Relaxed structures: Pnma BaSi2O5(100) on Pnma GeSe(100)

1 cell of BaSi2O5(100) on 2 of GeSe(100), with [001] along [001]; the film is strained by −0.2% and −1.1% in the plane and +0.7% along its normal. The learned potential PET-MAD placed the film on the substrate, for up to three pairs of terminations. DFT then relaxed up to 6 Å on each side of the interface, with the rest of the substrate held and the rest of the film rigid, and the same atoms of each slab alone.

The strained slab of Pnma BaSi2O5(100) alone (6 Ba, 30 O and 12 Si atoms), relaxed in r2SCAN+rVV10:
48
Lattice="0 4.5711 0 -7.5709 0 0 0 0 32" pbc="T T F"
Ba -4.72 3.698 6.649
O -6.214 1.206 6.999
O -3.229 1.208 7
O -0.936 2.24 7.964
Si -6.991 1.747 8.26
Si -2.451 1.748 8.261
O -6.184 3.084 8.796
O -3.257 3.086 8.798
O -7.074 0.801 9.596
O -2.37 0.803 9.598
Si -6.265 4.053 10.111
Si -3.178 4.055 10.113
O -4.722 4.527 10.403
O -6.909 3.478 11.431
O -2.535 3.483 11.435
Ba -0.936 1.371 12.013
Ba -4.723 3.392 13.18
O -6.344 1.282 13.753
O -3.124 1.301 13.771
O -0.941 0.235 14.78
Si -6.977 0.717 15.084
Si -2.473 0.72 15.088
O -6.168 3.961 15.585
O -3.286 3.969 15.594
O -7.067 1.681 16.4
O -2.382 1.678 16.409
Si -6.257 3.005 16.907
Si -3.191 3.005 16.91
O -4.725 2.525 17.217
O -6.912 3.584 18.224
O -2.556 3.57 18.24
Ba -0.936 1.109 18.815
Ba -4.723 3.655 19.984
O -6.317 1.183 20.573
O -3.101 1.198 20.558
O -0.926 2.233 21.592
Si -6.956 1.76 21.892
Si -2.471 1.769 21.884
O -6.146 3.076 22.41
O -3.277 3.09 22.398
O -7.036 0.79 23.205
O -2.402 0.804 23.201
Si -6.232 4.024 23.747
Si -3.196 4.032 23.74
O -4.715 4.513 24.032
O -7.005 3.49 25.012
O -2.421 3.495 25.001
Ba -0.931 1.412 25.365
